Relaxed structures from a DFT study of NH2NH adsorbed on Rh(111) precovered with 1.9 acac per nm²

They can include metastable forms and reference structures, such as a clean host or a free molecule. Learned potentials proposed many of the starting structures, and made any amorphous part.

A slab (C15H24N2O6Rh100), relaxed in rev-vdW-DF2 with the first 50 atoms held:
147
Lattice="13.4753 0 0 -6.7377 11.67 0 0 0 25" pbc="T T F"
Rh 0 1.556 6
Rh 2.695 1.556 6
Rh 5.39 1.556 6
Rh 8.085 1.556 6
Rh 10.78 1.556 6
Rh -1.347 3.89 6
Rh 1.348 3.89 6
Rh 4.043 3.89 6
Rh 6.738 3.89 6
Rh 9.433 3.89 6
Rh -2.695 6.224 6
Rh 0 6.224 6
Rh 2.695 6.224 6
Rh 5.39 6.224 6
Rh 8.085 6.224 6
Rh -4.043 8.558 6
Rh -1.347 8.558 6
Rh 1.348 8.558 6
Rh 4.043 8.558 6
Rh 6.738 8.558 6
Rh -5.39 10.892 6
Rh -2.695 10.892 6
Rh 0 10.892 6
Rh 2.695 10.892 6
Rh 5.39 10.892 6
Rh 1.348 0.778 8.2
Rh 4.043 0.778 8.2
Rh 6.738 0.778 8.2
Rh 9.433 0.778 8.2
Rh 12.128 0.778 8.2
Rh 0 3.112 8.2
Rh 2.695 3.112 8.2
Rh 5.39 3.112 8.2
Rh 8.085 3.112 8.2
Rh 10.78 3.112 8.2
Rh -1.347 5.446 8.2
Rh 1.348 5.446 8.2
Rh 4.043 5.446 8.2
Rh 6.738 5.446 8.2
Rh 9.433 5.446 8.2
Rh -2.695 7.78 8.2
Rh 0 7.78 8.2
Rh 2.695 7.78 8.2
Rh 5.39 7.78 8.2
Rh 8.085 7.78 8.2
Rh -4.043 10.114 8.2
Rh -1.347 10.114 8.2
Rh 1.348 10.114 8.2
Rh 4.043 10.114 8.2
Rh 6.738 10.114 8.2
Rh 1.354 2.337 10.326
Rh -2.696 4.676 10.341
Rh 0.005 4.673 10.348
Rh 8.082 4.668 10.339
Rh 6.729 7 10.345
Rh 5.388 9.342 10.347
Rh -1.344 11.667 10.346
Rh -0.006 0.022 10.369
Rh 2.697 0.005 10.368
Rh 10.771 0.008 10.378
Rh 4.064 2.332 10.45
Rh 6.74 2.33 10.35
Rh 9.451 2.325 10.361
Rh -1.358 2.36 10.425
Rh 2.692 4.669 10.41
Rh 5.363 4.651 10.364
Rh -4.046 7.025 10.359
Rh -1.344 7.011 10.361
Rh 1.35 6.994 10.431
Rh 4.03 6.999 10.36
Rh -2.693 9.327 10.373
Rh -0.009 9.337 10.429
Rh 2.697 9.342 10.429
Rh 8.068 9.319 10.418
Rh 1.354 11.663 10.358
Rh 8.09 1.595 12.539
Rh 1.338 3.841 12.539
Rh 6.747 3.91 12.5
Rh 9.402 3.897 12.498
Rh -2.739 6.21 12.541
Rh 0.043 6.191 12.549
Rh 5.416 6.209 12.531
Rh 8.087 6.204 12.497
Rh 1.347 8.562 12.536
Rh 4.055 8.632 12.55
Rh -5.402 10.883 12.512
Rh -2.723 10.877 12.498
Rh 5.413 10.933 12.501
Rh 0.026 1.548 12.583
Rh 2.723 1.503 12.575
Rh 5.419 1.525 12.605
Rh 10.77 1.592 12.595
Rh -1.375 3.949 12.569
Rh 4.071 3.904 12.613
Rh -4.072 8.535 12.591
Rh 6.71 8.561 12.594
Rh -0.05 10.864 12.551
Rh -1.366 8.525 12.733
Rh 2.682 10.927 12.727
Rh 2.719 6.236 12.762
N 0.855 2.58 14.146
O 5.361 8.26 14.248
O 6.405 0.457 14.267
O -0.913 5.296 14.268
C 7.678 0.977 14.489
N 2.092 1.956 14.549
C -1.993 6.149 14.491
C 5.151 6.899 14.472
O 10.632 1.3 14.63
O -3.726 8.575 14.62
O 3.736 4.212 14.681
C 3.694 6.639 14.656
C -1.534 7.563 14.666
C 1.945 11.55 14.668
C 10.082 0.127 14.865
H 2.743 2.67 14.948
H 0.267 2.861 14.944
C 3.104 5.36 14.904
C -2.433 8.666 14.856
H 3.155 7.486 15.102
H -0.547 7.664 15.14
H 1.547 10.642 15.143
H 1.931 1.145 15.158
H 6.938 2.87 15.216
H 10.197 4.575 15.221
H 7.151 6.529 15.198
H 5.188 10.743 15.262
H -2.405 10.786 15.261
C 7.679 2.107 15.497
H 1.151 4.615 15.517
C -2.976 5.596 15.501
C 6.11 6.307 15.482
H 8.674 2.568 15.559
H 5.975 5.219 15.551
H 9.61 6.237 15.565
C -2.013 9.849 15.689
C 4.176 10.847 15.686
H -0.923 9.935 15.774
H 3.724 9.851 15.762
C 1.932 5.304 15.854
H 1.471 6.292 15.976
H 7.407 1.706 16.492
H -2.491 5.557 16.495
H 5.918 6.758 16.475
H -2.45 9.727 16.696
H 4.28 11.277 16.699
H 2.309 4.967 16.837

A slab (C15H24N2O6Rh100), relaxed in rev-vdW-DF2 with the first 50 atoms held:
147
Lattice="13.4753 0 0 -6.7377 11.67 0 0 0 25" pbc="T T F"
Rh 0 1.556 6
Rh 2.695 1.556 6
Rh 5.39 1.556 6
Rh 8.085 1.556 6
Rh 10.78 1.556 6
Rh -1.347 3.89 6
Rh 1.348 3.89 6
Rh 4.043 3.89 6
Rh 6.738 3.89 6
Rh 9.433 3.89 6
Rh -2.695 6.224 6
Rh 0 6.224 6
Rh 2.695 6.224 6
Rh 5.39 6.224 6
Rh 8.085 6.224 6
Rh -4.043 8.558 6
Rh -1.347 8.558 6
Rh 1.348 8.558 6
Rh 4.043 8.558 6
Rh 6.738 8.558 6
Rh -5.39 10.892 6
Rh -2.695 10.892 6
Rh 0 10.892 6
Rh 2.695 10.892 6
Rh 5.39 10.892 6
Rh 1.348 0.778 8.2
Rh 4.043 0.778 8.2
Rh 6.738 0.778 8.2
Rh 9.433 0.778 8.2
Rh 12.128 0.778 8.2
Rh 0 3.112 8.2
Rh 2.695 3.112 8.2
Rh 5.39 3.112 8.2
Rh 8.085 3.112 8.2
Rh 10.78 3.112 8.2
Rh -1.347 5.446 8.2
Rh 1.348 5.446 8.2
Rh 4.043 5.446 8.2
Rh 6.738 5.446 8.2
Rh 9.433 5.446 8.2
Rh -2.695 7.78 8.2
Rh 0 7.78 8.2
Rh 2.695 7.78 8.2
Rh 5.39 7.78 8.2
Rh 8.085 7.78 8.2
Rh -4.043 10.114 8.2
Rh -1.347 10.114 8.2
Rh 1.348 10.114 8.2
Rh 4.043 10.114 8.2
Rh 6.738 10.114 8.2
Rh 1.351 2.338 10.324
Rh 6.734 6.992 10.347
Rh 9.427 7.007 10.346
Rh 5.392 9.341 10.347
Rh 1.346 11.664 10.343
Rh 0.016 0.009 10.389
Rh 2.698 -0.001 10.403
Rh 10.788 0.01 10.351
Rh 6.754 2.323 10.382
Rh 9.436 2.337 10.356
Rh -1.346 2.352 10.364
Rh 4.034 2.351 10.396
Rh 5.378 4.65 10.369
Rh -0.012 4.667 10.376
Rh 2.687 4.672 10.401
Rh 8.105 4.651 10.381
Rh 10.774 4.662 10.363
Rh -1.344 7.012 10.375
Rh 1.368 6.987 10.384
Rh 4.04 7.001 10.361
Rh -2.7 9.333 10.381
Rh 0 9.322 10.366
Rh 8.061 9.334 10.409
Rh 2.712 9.353 10.427
Rh -1.36 11.668 10.364
Rh 10.782 1.55 12.535
Rh 0.009 1.56 12.549
Rh 5.393 1.571 12.513
Rh 1.307 3.882 12.544
Rh 6.742 3.888 12.516
Rh -2.71 6.236 12.502
Rh -0.001 6.243 12.519
Rh 5.407 6.209 12.535
Rh 8.087 6.205 12.506
Rh -4.074 8.512 12.536
Rh 1.344 8.555 12.517
Rh -0.019 10.883 12.495
Rh 5.397 10.93 12.503
Rh 8.022 1.531 12.554
Rh 2.736 1.56 12.555
Rh -1.385 3.917 12.554
Rh 4.052 3.922 12.623
Rh -1.352 8.537 12.606
Rh 6.703 8.541 12.584
Rh 4.046 8.653 12.561
Rh -5.407 10.889 12.609
Rh -2.677 10.89 12.614
Rh 2.662 10.921 12.601
Rh 9.431 3.882 12.746
Rh 2.692 6.242 12.734
N 0.825 2.599 14.109
O 8.944 0.656 14.265
O 5.353 8.259 14.261
C 10.041 1.486 14.491
N 2.049 1.977 14.511
C 5.1 6.904 14.475
O -1.651 3.857 14.609
C 3.637 6.679 14.64
C 9.608 2.907 14.679
O 3.651 4.254 14.682
H -3.97 7.956 14.669
O -1.459 8.767 14.752
C -2.804 10.758 14.78
O -5.173 10.924 14.78
H 0.205 2.881 14.885
C 10.53 3.991 14.85
C 3.014 5.409 14.864
C -4.132 10.157 14.852
H 1.88 1.075 15
H 2.676 2.673 14.969
C -1.569 10.023 14.982
H 3.967 0.138 15.094
H 3.107 7.543 15.064
H 8.623 3.025 15.154
H 7.075 6.423 15.2
H 4.568 11.549 15.203
H -2.798 6.089 15.299
H 0.549 10.353 15.266
H 1.043 4.661 15.419
C -4.347 8.753 15.354
H 6.283 0.147 15.539
C 11.004 0.896 15.501
C 6.025 6.269 15.492
H 8.056 8.601 15.524
H 11.9 1.522 15.596
H 5.828 5.19 15.565
C -0.412 10.725 15.649
C 10.157 5.195 15.677
H 9.073 5.369 15.693
C 1.793 5.384 15.757
H 1.312 6.371 15.798
H -3.77 8.605 16.284
H 10.503 0.835 16.485
H 5.859 6.737 16.481
H 10.506 5.022 16.712
H -0.459 10.479 16.726
H 2.117 5.107 16.777

A slab (C15H24N2O6Rh100), relaxed in rev-vdW-DF2 with the first 50 atoms held:
147
Lattice="13.4753 0 0 -6.7377 11.67 0 0 0 25" pbc="T T F"
Rh 0 1.556 6
Rh 2.695 1.556 6
Rh 5.39 1.556 6
Rh 8.085 1.556 6
Rh 10.78 1.556 6
Rh -1.347 3.89 6
Rh 1.348 3.89 6
Rh 4.043 3.89 6
Rh 6.738 3.89 6
Rh 9.433 3.89 6
Rh -2.695 6.224 6
Rh 0 6.224 6
Rh 2.695 6.224 6
Rh 5.39 6.224 6
Rh 8.085 6.224 6
Rh -4.043 8.558 6
Rh -1.347 8.558 6
Rh 1.348 8.558 6
Rh 4.043 8.558 6
Rh 6.738 8.558 6
Rh -5.39 10.892 6
Rh -2.695 10.892 6
Rh 0 10.892 6
Rh 2.695 10.892 6
Rh 5.39 10.892 6
Rh 1.348 0.778 8.2
Rh 4.043 0.778 8.2
Rh 6.738 0.778 8.2
Rh 9.433 0.778 8.2
Rh 12.128 0.778 8.2
Rh 0 3.112 8.2
Rh 2.695 3.112 8.2
Rh 5.39 3.112 8.2
Rh 8.085 3.112 8.2
Rh 10.78 3.112 8.2
Rh -1.347 5.446 8.2
Rh 1.348 5.446 8.2
Rh 4.043 5.446 8.2
Rh 6.738 5.446 8.2
Rh 9.433 5.446 8.2
Rh -2.695 7.78 8.2
Rh 0 7.78 8.2
Rh 2.695 7.78 8.2
Rh 5.39 7.78 8.2
Rh 8.085 7.78 8.2
Rh -4.043 10.114 8.2
Rh -1.347 10.114 8.2
Rh 1.348 10.114 8.2
Rh 4.043 10.114 8.2
Rh 6.738 10.114 8.2
Rh 1.339 2.322 10.348
Rh 8.084 9.334 10.339
Rh 5.376 0.001 10.396
Rh 10.768 0.001 10.371
Rh 4.043 2.334 10.351
Rh 6.738 2.342 10.368
Rh 9.449 2.317 10.394
Rh 12.124 2.331 10.359
Rh 2.69 4.638 10.423
Rh -2.677 4.682 10.431
Rh 0.007 4.67 10.368
Rh 5.394 4.666 10.364
Rh 8.092 4.662 10.358
Rh -4.041 7.006 10.366
Rh -1.331 6.998 10.35
Rh 1.389 6.978 10.376
Rh 4.055 6.993 10.361
Rh 6.73 6.998 10.363
Rh -2.693 9.336 10.35
Rh 0.002 9.321 10.412
Rh 2.684 9.324 10.369
Rh 5.381 9.352 10.376
Rh -4.034 11.657 10.362
Rh 1.312 11.656 10.399
Rh 6.719 11.657 10.365
Rh 0.006 1.532 12.546
Rh 2.681 1.525 12.499
Rh 5.379 1.567 12.529
Rh 8.072 1.565 12.526
Rh 4.008 3.821 12.547
Rh 9.415 3.889 12.533
Rh 8.092 6.229 12.504
Rh -1.34 8.517 12.488
Rh 4.045 8.585 12.5
Rh 6.757 8.561 12.506
Rh -5.403 10.893 12.496
Rh 2.666 10.892 12.512
Rh -1.35 3.943 12.56
Rh 1.311 3.857 12.583
Rh 6.747 3.909 12.634
Rh -2.689 6.236 12.581
Rh 0.045 6.238 12.563
Rh 2.762 6.182 12.556
Rh 5.429 6.273 12.647
Rh 1.366 8.545 12.627
Rh -4.072 8.557 12.596
Rh -0.023 10.88 12.636
Rh 5.394 10.887 12.595
Rh 10.777 1.552 12.72
Rh -2.738 10.896 12.69
O -0.154 3.566 14.281
O -2.149 7.744 14.325
O 4.739 3.377 14.426
C -0.355 2.205 14.498
N 0.954 8.081 14.543
C 5.843 4.122 14.623
O 3.258 5.914 14.563
N 0.446 6.753 14.58
C -3.268 8.498 14.559
O -0.694 10.399 14.582
O 5.142 11.162 14.618
C 11.665 1.897 14.664
C 5.694 5.593 14.672
C 4.483 6.388 14.734
C -3.127 9.966 14.655
C 11.147 0.569 14.835
H 0.188 8.713 14.841
C -1.95 10.814 14.758
H 1.182 6.123 14.934
H 3.835 8.444 14.973
H 11.083 2.707 15.125
H 6.566 6.093 15.108
H -0.436 6.687 15.108
H -4.017 10.427 15.096
H 1.644 1.911 15.247
H 9.05 6.813 15.238
H 2.555 11.186 15.204
H 5.343 1.166 15.25
H 7.096 2.497 15.329
C 4.557 7.735 15.421
H 5.562 8.177 15.393
H 0.526 0.53 15.539
C 0.613 1.624 15.507
C -4.228 7.854 15.54
C 9.886 0.342 15.633
C 4.651 0.39 15.598
H 3.633 0.801 15.586
C 6.835 3.528 15.609
H 7.758 4.125 15.649
H 8.295 8.402 15.585
H 9.262 1.244 15.682
H 0.383 2.032 16.51
H 4.248 7.601 16.474
H -3.774 7.847 16.548
H 4.922 0.133 16.639
H 6.375 3.512 16.615
H 10.173 0.045 16.657

A slab (C15H24N2O6Rh100), relaxed in rev-vdW-DF2 with the first 50 atoms held:
147
Lattice="13.4753 0 0 -6.7377 11.67 0 0 0 25" pbc="T T F"
Rh 0 1.556 6
Rh 2.695 1.556 6
Rh 5.39 1.556 6
Rh 8.085 1.556 6
Rh 10.78 1.556 6
Rh -1.347 3.89 6
Rh 1.348 3.89 6
Rh 4.043 3.89 6
Rh 6.738 3.89 6
Rh 9.433 3.89 6
Rh -2.695 6.224 6
Rh 0 6.224 6
Rh 2.695 6.224 6
Rh 5.39 6.224 6
Rh 8.085 6.224 6
Rh -4.043 8.558 6
Rh -1.347 8.558 6
Rh 1.348 8.558 6
Rh 4.043 8.558 6
Rh 6.738 8.558 6
Rh -5.39 10.892 6
Rh -2.695 10.892 6
Rh 0 10.892 6
Rh 2.695 10.892 6
Rh 5.39 10.892 6
Rh 1.348 0.778 8.2
Rh 4.043 0.778 8.2
Rh 6.738 0.778 8.2
Rh 9.433 0.778 8.2
Rh 12.128 0.778 8.2
Rh 0 3.112 8.2
Rh 2.695 3.112 8.2
Rh 5.39 3.112 8.2
Rh 8.085 3.112 8.2
Rh 10.78 3.112 8.2
Rh -1.347 5.446 8.2
Rh 1.348 5.446 8.2
Rh 4.043 5.446 8.2
Rh 6.738 5.446 8.2
Rh 9.433 5.446 8.2
Rh -2.695 7.78 8.2
Rh 0 7.78 8.2
Rh 2.695 7.78 8.2
Rh 5.39 7.78 8.2
Rh 8.085 7.78 8.2
Rh -4.043 10.114 8.2
Rh -1.347 10.114 8.2
Rh 1.348 10.114 8.2
Rh 4.043 10.114 8.2
Rh 6.738 10.114 8.2
Rh 1.347 2.343 10.337
Rh 10.778 4.664 10.345
Rh 9.429 6.998 10.349
Rh -1.338 11.669 10.342
Rh 4.047 11.668 10.348
Rh 0.012 0.004 10.376
Rh -1.344 2.33 10.352
Rh 4.036 2.333 10.366
Rh 6.746 2.34 10.369
Rh 9.417 2.322 10.368
Rh 0.003 4.681 10.367
Rh 2.681 4.673 10.391
Rh 5.407 4.665 10.383
Rh 8.081 4.669 10.357
Rh -1.366 6.993 10.427
Rh 1.336 6.999 10.374
Rh 4.03 7.002 10.428
Rh 6.746 7.018 10.424
Rh -2.685 9.327 10.371
Rh -0.004 9.327 10.359
Rh 2.684 9.326 10.37
Rh 5.389 9.331 10.359
Rh 8.076 9.342 10.368
Rh -4.055 11.668 10.381
Rh 1.378 11.667 10.422
Rh 5.383 1.544 12.501
Rh 10.783 1.579 12.505
Rh -1.37 3.904 12.489
Rh 4.074 3.884 12.51
Rh 9.443 3.871 12.542
Rh 5.398 6.226 12.528
Rh 3.991 8.528 12.549
Rh -4.039 8.584 12.491
Rh -2.682 10.896 12.505
Rh -0.016 10.908 12.501
Rh 5.387 10.937 12.538
Rh 2.753 1.54 12.564
Rh 8.101 1.545 12.602
Rh -0.015 1.576 12.572
Rh 1.347 3.839 12.612
Rh -2.731 6.209 12.597
Rh -0.005 6.212 12.628
Rh 2.7 6.161 12.605
Rh 8.085 6.287 12.554
Rh -1.382 8.562 12.596
Rh 1.303 8.568 12.59
Rh -5.396 10.899 12.554
Rh 2.716 10.875 12.598
Rh 6.747 3.889 12.723
Rh 6.725 8.596 12.734
N 0.862 2.526 14.173
O 9.313 5.888 14.277
O 3.726 9.782 14.271
C 9.088 4.533 14.495
O 2.019 5.863 14.523
C 4.989 10.319 14.497
N 2.052 1.798 14.55
O 7.816 1.841 14.623
C 0.865 6.558 14.617
O -5.555 10.713 14.617
C 7.628 4.251 14.658
C 1.114 8.036 14.652
O -1.167 8.776 14.673
C 6.013 9.242 14.684
C 7.092 2.929 14.821
C 0.08 8.995 14.93
C 7.407 9.515 14.858
H 1.818 0.886 14.982
H 0.331 2.845 14.993
H 2.663 2.371 15.146
H 7.054 5.067 15.118
H 2.101 8.289 15.064
H 10.939 0.526 15.221
H 5.262 1.869 15.222
H 11.075 4.107 15.218
H 5.633 8.327 15.16
H -4.172 8.544 15.217
H -0.124 11.119 15.269
H -0.264 4.907 15.435
C 10.031 3.925 15.512
C 4.955 11.446 15.51
H 12.676 0.259 15.584
C 5.83 2.725 15.627
H 9.858 2.844 15.595
H 5.195 3.622 15.628
C -0.119 5.98 15.62
H -1.089 6.49 15.573
C 8.289 8.588 15.649
H 7.885 7.57 15.707
C 0.414 10.254 15.687
H 1.491 10.46 15.688
H 9.857 4.399 16.497
H 4.679 11.036 16.501
H 0.304 6.103 16.636
H 6.114 2.479 16.666
H -5.089 9.001 16.67
H 0.068 10.121 16.728
